Relaxed structures from a DFT study of a Ga vacancy near the interface of Al2O3 on GaN(0001)

They can include metastable forms and reference structures, such as a clean host or a free molecule. Learned potentials proposed many of the starting structures, and made any amorphous part.

A periodic cell (Al52Ga74H4N75O79, net moment 1 μB), relaxed in HSE06:
284
Lattice="11.4785 0 0 -0.4415 11.47 0 -0.3313 -0.3754 23.6772" pbc="T T T"
N 7.856 5.509 0.036
N 0.787 10.1 0.027
N 8.736 2.469 0.108
N 2.521 4.018 0.068
N 10.95 4.797 0.117
N 6.956 8.565 0.143
N 6.535 0.185 0.224
N 0.33 1.701 0.182
N 4.744 6.277 0.161
N 1.678 7.074 0.245
N 3.9 9.377 0.178
N 10.04 7.843 0.282
N 9.149 10.9 0.271
Ga 5.156 1.496 0.664
Ga 2.151 2.208 0.69
Ga 7.351 3.75 0.67
Ga 4.305 4.482 0.744
Ga 2.539 10.64 0.73
Ga 8.295 0.743 0.845
Ga 10.47 3.021 0.766
Ga 1.219 5.254 0.793
Ga 9.572 6.014 0.794
Ga 6.55 6.762 0.765
Ga 3.476 7.584 0.807
Ga 0.336 8.369 0.823
Ga 5.665 9.841 0.817
Ga 10.959 11.352 0.786
Ga 8.678 9.096 0.873
N 5.183 1.458 2.651
N 2.106 2.22 2.656
N 10.496 2.988 2.713
N 7.391 3.742 2.669
N 4.301 4.504 2.705
N 1.221 5.276 2.733
N 9.606 6.027 2.743
N 6.525 6.8 2.725
N 3.433 7.574 2.741
N 2.536 10.638 2.694
N 10.946 11.391 2.724
N 8.282 0.706 2.768
N 0.347 8.344 2.757
N 8.715 9.104 2.792
N 5.645 9.869 2.751
Ga 3.428 0.958 3.319
Ga 5.635 3.23 3.325
Ga 6.504 0.2 3.361
Ga 0.348 1.712 3.351
Ga 8.723 2.496 3.366
Ga 2.542 3.99 3.353
Ga 10.936 4.762 3.382
Ga 7.835 5.512 3.353
Ga 4.758 6.286 3.35
Ga 1.669 7.056 3.376
Ga 10.047 7.816 3.372
Ga 6.952 8.582 3.397
Ga 3.867 9.368 3.35
Ga 0.785 10.131 3.381
Ga 9.174 10.897 3.391
N 6.508 0.194 5.311
N 3.418 0.962 5.273
N 0.346 1.711 5.296
N 8.736 2.48 5.321
N 5.637 3.238 5.286
N 2.534 4.001 5.312
N 10.937 4.765 5.336
N 7.843 5.529 5.306
N 4.752 6.303 5.306
N 1.662 7.056 5.323
N 10.05 7.822 5.319
N 6.958 8.599 5.34
N 3.863 9.363 5.299
N 0.776 10.124 5.326
N 9.175 10.889 5.326
Ga 5.176 1.46 5.939
Ga 7.403 3.747 5.942
Ga 4.308 4.512 5.918
Ga 6.525 6.807 5.942
Ga 3.425 7.58 5.938
Ga 0.337 8.349 5.931
Ga 5.625 9.882 5.948
Ga 2.532 10.647 5.902
Ga 11.381 -0.065 6.026
Ga 8.288 0.687 5.96
Ga 2.092 2.215 5.961
Ga 10.509 2.971 5.977
Ga 1.218 5.277 5.978
Ga 9.606 6.04 5.958
Ga 8.74 9.11 5.964
N 2.757 10.716 7.815
N 11.349 -0.03 7.903
N 8.268 0.678 7.91
N 5.163 1.471 7.89
N 2.085 2.225 7.926
N 10.512 2.985 7.936
N 7.406 3.751 7.891
N 4.304 4.525 7.865
N 9.592 6.037 7.912
N 6.533 6.825 7.89
N 3.423 7.581 7.898
N 0.286 8.106 7.853
N 8.75 9.105 7.917
N 5.622 9.889 7.901
N 1.212 5.276 7.957
Ga 6.5 0.217 8.542
Ga 8.737 2.457 8.518
Ga 5.631 3.251 8.492
Ga 2.561 3.99 8.536
Ga 7.832 5.534 8.546
Ga 4.769 6.304 8.484
Ga 6.974 8.63 8.506
Ga 3.402 0.99 8.596
Ga 0.336 1.64 8.6
Ga 10.894 4.765 8.57
Ga 1.705 7.052 8.601
Ga 10.014 7.809 8.599
Ga 3.872 9.342 8.555
Ga 9.236 10.898 8.551
N 5.62 3.267 10.419
N 4.772 6.331 10.41
N 6.985 8.674 10.441
N 6.468 0.257 10.494
N 3.383 0.936 10.544
N 8.728 2.469 10.461
N 2.592 3.982 10.503
N 7.802 5.54 10.511
N 10.055 7.758 10.546
N 3.842 9.381 10.487
N 9.197 10.897 10.516
N 0.334 1.656 10.621
N 10.866 4.76 10.551
N 1.692 7.031 10.573
N 0.797 9.997 10.947
Ga 7.381 3.725 11.04
Ga 1.214 5.211 11.009
Ga 8.264 0.689 11.148
Ga 10.459 2.944 11.125
Ga 4.369 4.565 11.067
Ga 6.507 6.879 11.062
Ga 3.485 7.592 11.099
Ga 8.768 9.126 11.093
Ga 5.636 9.93 11.052
Ga 5.142 1.538 11.16
Ga 2.105 2.224 11.208
Ga -0.12 -0.144 11.27
Ga 9.515 6.019 11.27
Ga 0.309 8.172 11.311
Ga 2.58 10.637 11.253
H 8.303 0.659 12.691
O 1.085 5.029 12.841
O 6.598 7.392 12.827
O 4.802 1.952 12.929
O 7.306 3.387 12.867
O 4.754 4.782 12.915
O 3.888 7.51 12.893
O 9.089 8.971 12.921
O 5.349 9.984 12.871
O 1.829 2.463 13.051
O 10.377 3.01 13.069
O 9.033 6.141 13.135
O -0.226 10.72 13.085
O 2.596 10.869 13.136
O 0.213 7.83 13.206
Al 5.593 3.316 13.738
Al 8.154 7.682 13.661
Al 0.487 3.586 13.786
Al 5.313 8.37 13.805
Al 8.709 2.91 13.876
Al 4.029 6.071 13.921
Al 4.205 10.87 13.942
Al 0.83 6.358 13.966
Al 10.577 9.21 14.08
Al 1.142 11.168 14.325
Al 2.817 2.424 14.546
O 8.634 1.339 14.744
O -0.307 5.224 14.831
O 2.432 6.195 14.763
O 6.975 8.621 14.847
Al 9.326 5.74 14.917
O 5.505 0.485 15.012
O 4.107 3.603 15.005
O 4.281 9.412 14.979
O 5.093 6.859 15.054
O 9.634 7.631 15.107
O 0.391 0.802 15.154
O 6.637 2.986 15.222
O 8.956 4.022 15.176
O 0.706 9.651 15.238
O 9.442 10.258 15.209
O 2.998 0.787 15.266
Al 10.124 0.516 15.364
O 1.33 3.162 15.361
Al 7.003 1.183 15.583
O 7.525 5.947 15.668
Al 7.964 9.643 15.933
Al 6.503 7.328 16.124
Al 7.453 4.226 16.29
Al 4.475 0.854 16.505
Al 2.418 6.497 16.509
O 7.246 11.097 16.538
Al 0.612 1.976 16.632
Al -0.168 5.063 16.631
Al 4.34 3.968 16.734
Al 4.068 9.16 16.666
O 10.314 1.452 16.834
O 2.578 8.225 16.834
O 0.741 6.497 16.877
Al 0.969 9.108 16.889
O 9.725 5.828 16.959
Al 9.611 7.612 17.024
O 7.965 8.285 17.081
O 6.138 1.437 17.198
O 3.812 2.381 17.306
O 5.322 8.053 17.349
O 5.917 4.525 17.375
O 3.226 5.225 17.417
O 10.762 8.903 17.434
O -0.021 3.557 17.511
O 3.966 10.758 17.455
O 8.499 3.825 17.771
Al 9.553 2.465 18.024
Al 7.141 0.364 18.062
O 1.48 1.396 18.113
O 1.543 9.862 18.471
O 8.487 1.185 18.744
Al 9.057 5.361 18.696
Al 3.317 2.341 19
O 9.691 7.223 18.995
Al 5.062 7.687 19.066
Al 10.265 9.313 19.116
Al 1.52 -0.011 19.201
Al 5.889 4.652 19.203
O 5.898 10.798 19.239
O -0.643 11.027 19.314
Al 0.303 3.47 19.381
O 2.13 3.685 19.354
O 10.703 4.966 19.445
Al 2.921 5.331 19.373
O 4.641 6.021 19.421
O 3.734 8.821 19.414
O 8.673 10.126 19.356
Al 4.079 10.661 19.352
O 10.547 2.205 19.502
O 1.664 6.653 19.45
O 3.385 0.613 19.592
Al 1.93 8.457 19.647
Al 9.849 0.508 19.676
O 4.811 3.288 19.682
O 7.533 5.213 19.705
Al -0.206 6.672 19.811
O 6.486 8.108 19.938
Al 7.103 9.697 19.865
O 0.103 8.507 20.076
O 1.574 -0.272 21.129
O 6.728 2.108 21.348
O 0.529 3.633 21.305
O 3.04 5.147 21.297
O 3.966 10.63 21.312
O 9.306 0.638 21.406
O 3.396 2.295 21.535
O 5.802 4.789 21.53
O 10.771 6.326 21.55
O 2.029 8.662 21.463
Al 5.238 2.958 21.565
O 8.957 3.868 21.582
O 7.232 9.767 21.631
Al 3.155 0.465 21.669
Al 7.598 5.141 21.653
O 8.012 6.931 21.722
O 4.819 7.654 21.736
O 10.019 9.271 21.733
Al 0.468 9.604 21.759
Al 8.34 2.146 21.901
Al 2.229 3.655 21.856
Al 10.601 4.528 21.912
Al 6.623 8.078 21.886
Al 4.472 5.908 21.977
Al 3.654 9.015 22.002
Al 9.62 7.535 22.136
Al 8.756 10.485 22.132
H -0.026 1.308 22.841
H 6.241 -0.222 22.882
H 1.341 6.724 22.905
N 3.088 0.525 23.641
N 5.253 2.879 23.646

A periodic cell (Al52Ga74H4N75O79, charge -1, net moment 2 μB), relaxed in HSE06:
284
Lattice="11.4785 0 0 -0.4415 11.47 0 -0.3313 -0.3754 23.6772" pbc="T T T"
N 7.863 5.501 0.039
N 0.793 10.091 0.03
N 8.742 2.46 0.11
N 2.529 4.01 0.072
N 10.957 4.789 0.114
N 6.963 8.557 0.145
N 6.541 0.176 0.224
N 0.337 1.693 0.185
N 4.751 6.269 0.164
N 1.686 7.066 0.247
N 3.907 9.368 0.178
N 10.047 7.835 0.284
N 9.155 10.892 0.275
Ga 5.162 1.487 0.671
Ga 2.161 2.2 0.694
Ga 7.357 3.742 0.675
Ga 2.548 10.631 0.734
Ga 8.3 0.735 0.847
Ga 10.476 3.016 0.767
Ga 4.312 4.474 0.75
Ga 1.226 5.246 0.796
Ga 9.58 6.006 0.798
Ga 6.557 6.754 0.771
Ga 3.484 7.577 0.812
Ga 0.344 8.36 0.827
Ga 5.671 9.833 0.822
Ga 10.966 11.343 0.79
Ga 8.684 9.085 0.876
N 5.191 1.45 2.653
N 2.117 2.213 2.656
N 10.502 2.984 2.714
N 7.399 3.735 2.671
N 4.311 4.497 2.708
N 1.23 5.267 2.735
N 9.616 6.02 2.745
N 6.534 6.793 2.728
N 3.442 7.566 2.741
N 2.546 10.63 2.691
N 10.955 11.383 2.729
N 8.288 0.7 2.77
N 0.357 8.336 2.758
N 8.723 9.095 2.794
N 5.654 9.862 2.752
Ga 3.436 0.947 3.335
Ga 0.36 1.712 3.344
Ga 5.642 3.221 3.336
Ga 6.507 0.191 3.371
Ga 8.73 2.49 3.372
Ga 2.553 3.983 3.362
Ga 10.946 4.758 3.39
Ga 7.844 5.505 3.362
Ga 4.766 6.28 3.36
Ga 1.681 7.048 3.384
Ga 10.058 7.809 3.381
Ga 6.957 8.576 3.407
Ga 3.873 9.362 3.366
Ga 0.805 10.121 3.387
Ga 9.176 10.888 3.385
N 6.517 0.186 5.314
N 3.427 0.957 5.272
N 0.356 1.711 5.291
N 8.747 2.473 5.325
N 5.649 3.23 5.29
N 2.545 3.995 5.316
N 10.949 4.759 5.341
N 7.856 5.522 5.31
N 4.764 6.295 5.309
N 1.674 7.048 5.324
N 10.063 7.815 5.324
N 6.97 8.593 5.345
N 3.874 9.352 5.296
N 0.793 10.117 5.326
N 9.18 10.883 5.324
Ga -0.077 -0.077 5.93
Ga 4.321 4.505 5.931
Ga 0.357 8.343 5.941
Ga 8.289 0.681 5.964
Ga 5.179 1.45 5.959
Ga 2.114 2.205 5.972
Ga 10.518 2.968 5.982
Ga 7.411 3.741 5.954
Ga 1.234 5.272 5.995
Ga 9.617 6.035 5.97
Ga 6.535 6.801 5.953
Ga 3.438 7.58 5.955
Ga 8.749 9.097 5.973
Ga 5.625 9.872 5.971
Ga 2.565 10.644 6.002
N 11.221 0.097 7.839
N 8.287 0.673 7.914
N 5.186 1.479 7.896
N 2.108 2.214 7.929
N 10.525 2.968 7.94
N 7.424 3.746 7.899
N 4.323 4.523 7.872
N 9.606 6.024 7.919
N 6.55 6.814 7.895
N 3.439 7.579 7.9
N 0.293 8.082 7.854
N 8.768 9.09 7.924
N 5.647 9.873 7.909
N 2.635 10.674 7.852
N 1.23 5.264 7.964
Ga 6.491 0.203 8.546
Ga 8.744 2.454 8.537
Ga 5.641 3.24 8.506
Ga 2.587 3.977 8.549
Ga 4.776 6.312 8.493
Ga 6.973 8.62 8.52
Ga 3.81 9.405 8.534
Ga 3.405 0.888 8.575
Ga 10.914 4.762 8.583
Ga 7.844 5.527 8.561
Ga 1.724 7.059 8.613
Ga 10.033 7.794 8.626
Ga 9.165 10.863 8.607
Ga 0.388 1.706 8.657
N 5.635 3.26 10.432
N 4.787 6.323 10.417
N 6.487 0.25 10.498
N 3.398 0.924 10.541
N 8.743 2.459 10.473
N 2.603 3.973 10.513
N 7.816 5.531 10.522
N 6.997 8.666 10.453
N 3.857 9.377 10.481
N 9.211 10.888 10.536
N 0.351 1.64 10.632
N 10.878 4.743 10.558
N 1.706 7.017 10.576
N 10.064 7.746 10.559
N 0.79 9.985 10.715
Ga 1.227 5.214 11.012
Ga 5.623 9.922 11.047
Ga 10.478 2.923 11.141
Ga 7.393 3.717 11.051
Ga 4.38 4.559 11.071
Ga 6.518 6.873 11.071
Ga 3.494 7.6 11.087
Ga 8.779 9.112 11.106
Ga 8.277 0.675 11.165
Ga 5.138 1.517 11.155
Ga 2.132 2.203 11.215
Ga 2.487 10.595 11.177
Ga 9.536 6.018 11.276
Ga 0.354 8.266 11.257
Ga -0.478 11.232 11.283
H 8.307 0.665 12.706
O 1.085 5.035 12.845
O 6.601 7.38 12.841
O 4.818 1.943 12.932
O 7.321 3.384 12.88
O 4.758 4.774 12.925
O 3.897 7.502 12.89
O 9.077 8.973 12.939
O 5.355 9.979 12.875
O 1.836 2.472 13.063
O 10.389 3.006 13.084
O 9.032 6.13 13.14
O 2.57 10.873 13.125
O 0.204 7.853 13.205
O -0.304 10.778 13.167
Al 5.602 3.308 13.738
Al 8.158 7.674 13.671
Al 0.5 3.595 13.79
Al 5.31 8.369 13.8
Al 8.722 2.895 13.885
Al 4.025 6.069 13.92
Al 0.823 6.382 13.947
Al 4.182 10.866 13.918
Al 10.583 9.234 14.059
Al 1.133 11.159 14.309
Al 2.818 2.423 14.557
O 8.651 1.323 14.757
O -0.306 5.238 14.833
O 2.423 6.202 14.764
Al 9.326 5.73 14.915
O 6.971 8.609 14.863
O 5.511 0.46 15.007
O 4.112 3.599 15.014
O 4.264 9.404 14.971
O 5.085 6.848 15.065
O 9.614 7.606 15.12
O 0.427 0.802 15.207
O 6.644 2.97 15.226
O 8.967 4.01 15.19
O 9.449 10.237 15.249
O 3.015 0.796 15.279
O 0.723 9.652 15.252
Al 10.156 0.496 15.358
O 1.329 3.175 15.378
Al 7.008 1.16 15.576
O 7.522 5.928 15.683
Al 7.963 9.628 15.947
Al 6.499 7.313 16.125
Al 7.458 4.208 16.296
Al 4.479 0.844 16.492
Al 2.416 6.483 16.511
O 7.234 11.077 16.546
Al 0.616 1.971 16.647
Al -0.166 5.043 16.625
Al 4.346 3.958 16.738
Al 4.065 9.151 16.655
O 10.317 1.429 16.845
O 0.752 6.455 16.922
O 2.576 8.212 16.853
Al 0.978 9.116 16.894
O 9.731 5.814 16.981
Al 9.611 7.598 17.018
O 7.965 8.271 17.1
O 6.138 1.427 17.194
O 3.817 2.373 17.312
O 5.921 4.509 17.386
O 3.239 5.219 17.425
O 5.32 8.048 17.352
O 10.776 8.876 17.445
O -0.037 3.543 17.524
O 3.967 10.746 17.456
O 8.499 3.81 17.783
Al 9.558 2.45 18.025
Al 7.137 0.356 18.06
O 1.486 1.411 18.152
O 1.551 9.863 18.483
O 8.484 1.172 18.749
Al 9.063 5.348 18.702
Al 3.302 2.329 18.994
O 9.697 7.215 19.016
Al 5.065 7.68 19.065
Al 10.267 9.293 19.119
Al 1.521 -0.017 19.217
Al 5.892 4.639 19.208
O 5.899 10.79 19.244
Al 4.08 10.651 19.347
O -0.64 11.013 19.316
Al 0.304 3.453 19.388
O 2.13 3.684 19.36
Al 2.926 5.324 19.374
O 4.648 6.014 19.43
O 3.739 8.812 19.427
O 8.678 10.113 19.364
O 10.544 2.19 19.512
O 10.702 4.949 19.474
O 1.672 6.646 19.47
O 3.39 0.604 19.602
Al 9.848 0.493 19.675
O 4.807 3.28 19.69
O 7.536 5.202 19.713
Al 1.936 8.449 19.652
Al -0.197 6.661 19.815
O 6.488 8.099 19.941
Al 7.105 9.688 19.864
O 0.111 8.501 20.085
O 1.575 -0.277 21.138
O 0.535 3.613 21.314
O 3.046 5.138 21.303
O 3.973 10.623 21.317
O 9.308 0.627 21.409
O 6.731 2.101 21.351
O 3.399 2.286 21.544
O 5.807 4.78 21.536
O 2.036 8.658 21.469
Al 5.24 2.95 21.566
O 8.96 3.858 21.587
O 10.784 6.32 21.559
O 7.236 9.757 21.633
Al 3.163 0.456 21.672
Al 7.603 5.131 21.657
O 8.018 6.922 21.725
O 4.825 7.645 21.742
O 10.023 9.262 21.738
Al 0.473 9.594 21.762
Al 8.344 2.137 21.902
Al 2.235 3.645 21.861
Al 10.607 4.521 21.905
Al 6.628 8.069 21.888
Al 4.478 5.899 21.981
Al 3.661 9.007 22.003
Al 9.627 7.526 22.137
Al 8.759 10.475 22.135
H -0.018 1.3 22.844
H 6.246 -0.229 22.883
H 1.348 6.716 22.906
N 3.095 0.516 23.643
N 5.259 2.871 23.649

A periodic cell (Al52Ga74H4N75O79, charge -2, net moment 1 μB), relaxed in HSE06:
284
Lattice="11.4785 0 0 -0.4415 11.47 0 -0.3313 -0.3754 23.6772" pbc="T T T"
N 7.865 5.5 0.035
N 0.793 10.091 0.023
N 8.744 2.458 0.109
N 2.529 4.009 0.071
N 10.958 4.787 0.111
N 6.963 8.555 0.14
N 6.542 0.175 0.222
N 0.337 1.691 0.183
N 4.752 6.268 0.161
N 1.687 7.064 0.24
N 3.908 9.368 0.176
N 10.047 7.834 0.278
N 9.155 10.89 0.271
Ga 5.163 1.486 0.675
Ga 2.16 2.199 0.699
Ga 7.359 3.741 0.679
Ga 2.547 10.63 0.738
Ga 10.478 3.014 0.771
Ga 4.312 4.474 0.754
Ga 1.226 5.246 0.8
Ga 9.582 6.005 0.801
Ga 6.558 6.753 0.774
Ga 3.483 7.575 0.814
Ga 0.345 8.358 0.827
Ga 5.671 9.832 0.825
Ga 10.967 11.34 0.794
Ga 8.301 0.733 0.851
Ga 8.685 9.082 0.878
N 5.191 1.449 2.651
N 2.117 2.212 2.655
N 10.503 2.982 2.713
N 7.399 3.734 2.669
N 4.31 4.495 2.706
N 1.23 5.266 2.732
N 9.616 6.017 2.74
N 6.534 6.791 2.724
N 3.442 7.565 2.737
N 0.357 8.334 2.749
N 5.654 9.86 2.75
N 2.545 10.628 2.687
N 10.956 11.38 2.726
N 8.288 0.698 2.769
N 8.722 9.093 2.788
Ga 3.434 0.943 3.34
Ga 5.642 3.219 3.341
Ga 6.507 0.188 3.376
Ga 0.36 1.707 3.35
Ga 8.731 2.489 3.377
Ga 2.55 3.983 3.369
Ga 10.947 4.759 3.398
Ga 7.846 5.505 3.367
Ga 4.764 6.28 3.365
Ga 1.677 7.05 3.396
Ga 10.062 7.809 3.391
Ga 6.958 8.574 3.412
Ga 3.872 9.36 3.371
Ga 0.804 10.112 3.4
Ga 9.178 10.884 3.39
N 6.517 0.183 5.315
N 3.428 0.956 5.27
N 0.356 1.706 5.292
N 8.747 2.471 5.325
N 5.649 3.228 5.29
N 2.543 3.992 5.316
N 10.949 4.757 5.341
N 7.854 5.519 5.308
N 4.764 6.292 5.307
N 1.676 7.045 5.316
N 10.055 7.813 5.314
N 6.965 8.591 5.343
N 3.873 9.351 5.294
N 0.792 10.107 5.321
N 9.181 10.88 5.322
Ga -0.068 -0.093 5.934
Ga 4.318 4.504 5.934
Ga 8.292 0.677 5.968
Ga 5.177 1.446 5.964
Ga 2.114 2.203 5.976
Ga 10.521 2.967 5.985
Ga 7.411 3.741 5.958
Ga 1.233 5.282 6.01
Ga 9.62 6.041 5.983
Ga 6.533 6.798 5.956
Ga 3.428 7.578 5.959
Ga 0.349 8.326 6.037
Ga 8.752 9.089 5.977
Ga 5.62 9.868 5.978
Ga 2.552 10.637 6.011
N 11.222 0.099 7.838
N 2.671 10.697 7.85
N 8.29 0.669 7.916
N 5.197 1.485 7.899
N 2.115 2.21 7.932
N 10.527 2.962 7.941
N 7.422 3.74 7.9
N 4.324 4.519 7.874
N 9.583 6.006 7.921
N 6.54 6.808 7.896
N 3.43 7.577 7.899
N 0.299 8.177 7.878
N 8.762 9.082 7.92
N 5.65 9.867 7.913
N 1.239 5.244 7.969
Ga 6.494 0.197 8.543
Ga 8.746 2.452 8.534
Ga 5.645 3.243 8.507
Ga 2.582 3.981 8.548
Ga 4.758 6.317 8.49
Ga 6.981 8.612 8.515
Ga 3.801 9.4 8.53
Ga 3.417 0.895 8.577
Ga 10.916 4.773 8.567
Ga 7.842 5.526 8.558
Ga 1.646 7.118 8.565
Ga 10.112 7.802 8.577
Ga 9.174 10.847 8.597
Ga 0.394 1.704 8.655
N 5.638 3.263 10.436
N 4.784 6.324 10.418
N 6.492 0.249 10.498
N 3.405 0.933 10.549
N 8.743 2.462 10.473
N 2.605 3.976 10.518
N 7.813 5.532 10.524
N 10.067 7.747 10.546
N 6.999 8.665 10.452
N 3.859 9.381 10.485
N 9.216 10.889 10.532
N 0.354 1.648 10.634
N 10.878 4.746 10.552
N 1.702 7.024 10.567
N 0.801 10.01 10.763
Ga 1.227 5.228 10.993
Ga 5.626 9.919 11.038
Ga 10.48 2.933 11.129
Ga 7.395 3.721 11.051
Ga 4.378 4.562 11.066
Ga 6.515 6.875 11.063
Ga 3.48 7.6 11.072
Ga 8.791 9.104 11.085
Ga 8.284 0.673 11.156
Ga 5.146 1.519 11.154
Ga 2.135 2.209 11.215
Ga 0.356 8.278 11.217
Ga 2.495 10.604 11.182
Ga 9.54 6.028 11.254
Ga -0.477 11.243 11.287
H 8.314 0.678 12.699
O 1.081 5.042 12.837
O 6.597 7.378 12.84
O 4.839 1.934 12.938
O 7.324 3.39 12.885
O 4.753 4.771 12.929
O 3.894 7.502 12.885
O 9.073 8.981 12.932
O 5.362 9.979 12.874
O 1.839 2.479 13.072
O 10.392 3.008 13.084
O 9.027 6.133 13.135
O 2.577 10.892 13.145
O 0.197 7.868 13.212
O -0.323 10.806 13.189
Al 5.604 3.309 13.735
Al 8.158 7.678 13.657
Al 0.5 3.604 13.781
Al 5.307 8.366 13.79
Al 8.728 2.895 13.88
Al 4.018 6.071 13.914
Al 0.816 6.393 13.93
Al 4.193 10.865 13.914
Al 10.583 9.243 14.039
Al 1.133 11.17 14.309
Al 2.806 2.436 14.573
O 8.65 1.325 14.76
O -0.312 5.25 14.827
O 2.414 6.206 14.761
Al 9.321 5.732 14.901
O 6.969 8.605 14.862
O 5.506 0.456 15.016
O 4.108 3.601 15.022
O 4.267 9.401 14.969
O 5.08 6.844 15.065
O 9.603 7.602 15.122
O 0.429 0.814 15.212
O 6.638 2.971 15.233
O 8.968 4.01 15.189
Al 10.159 0.493 15.348
O 3.005 0.819 15.305
O 0.732 9.668 15.259
O 9.45 10.233 15.253
O 1.314 3.193 15.386
Al 7.005 1.161 15.576
O 7.518 5.923 15.69
Al 7.963 9.624 15.944
Al 6.495 7.31 16.118
Al 7.46 4.206 16.298
Al 4.473 0.848 16.496
Al 2.41 6.478 16.509
O 7.23 11.073 16.544
Al 0.61 1.969 16.649
Al -0.172 5.032 16.615
Al 4.351 3.96 16.743
Al 4.062 9.147 16.65
O 10.312 1.416 16.847
O 0.756 6.426 16.946
O 2.569 8.209 16.855
Al 0.98 9.13 16.895
O 9.73 5.812 16.987
Al 9.61 7.596 17.009
O 7.965 8.272 17.102
O 6.136 1.425 17.198
O 3.821 2.379 17.327
O 5.318 8.046 17.349
O 5.924 4.507 17.394
O 3.246 5.224 17.427
O 10.782 8.867 17.446
O -0.058 3.533 17.526
O 3.965 10.743 17.455
O 8.499 3.805 17.785
Al 9.562 2.448 18.023
Al 7.138 0.353 18.058
O 1.475 1.413 18.158
O 1.554 9.867 18.486
O 8.483 1.17 18.748
Al 9.066 5.346 18.702
Al 3.314 2.335 19.01
O 9.698 7.216 19.023
Al 5.064 7.678 19.062
Al 10.264 9.282 19.12
Al 1.517 -0.015 19.219
Al 5.896 4.64 19.215
O 5.898 10.788 19.242
Al 4.078 10.65 19.344
O -0.642 11.005 19.317
Al 0.304 3.446 19.387
O 2.13 3.687 19.355
Al 2.927 5.326 19.371
O 4.65 6.014 19.432
O 3.739 8.81 19.424
O 8.676 10.11 19.357
O 10.542 2.185 19.516
O 10.704 4.945 19.477
O 1.677 6.646 19.477
O 3.39 0.604 19.599
Al 9.846 0.487 19.672
O 4.814 3.28 19.699
O 7.54 5.202 19.715
Al 1.937 8.45 19.651
Al -0.194 6.658 19.812
O 6.487 8.096 19.938
Al 7.105 9.685 19.861
O 0.115 8.499 20.084
O 1.575 -0.275 21.136
O 0.537 3.61 21.312
O 3.049 5.134 21.302
O 3.972 10.622 21.314
O 9.306 0.623 21.405
O 6.734 2.1 21.35
O 3.397 2.284 21.536
O 5.81 4.781 21.534
O 2.038 8.662 21.466
Al 5.244 2.95 21.575
O 8.963 3.856 21.585
O 10.787 6.319 21.557
O 7.236 9.756 21.628
Al 3.162 0.455 21.675
Al 7.606 5.131 21.662
O 8.019 6.922 21.721
O 4.825 7.645 21.738
O 10.021 9.261 21.73
Al 0.473 9.595 21.762
Al 8.347 2.135 21.904
Al 2.235 3.645 21.865
Al 10.61 4.519 21.905
Al 6.628 8.067 21.889
Al 4.479 5.898 21.981
Al 3.662 9.008 22.005
Al 9.629 7.524 22.134
Al 8.758 10.473 22.136
H -0.017 1.299 22.843
H 6.247 -0.23 22.881
H 1.35 6.713 22.9
N 3.095 0.515 23.641
N 5.26 2.87 23.645
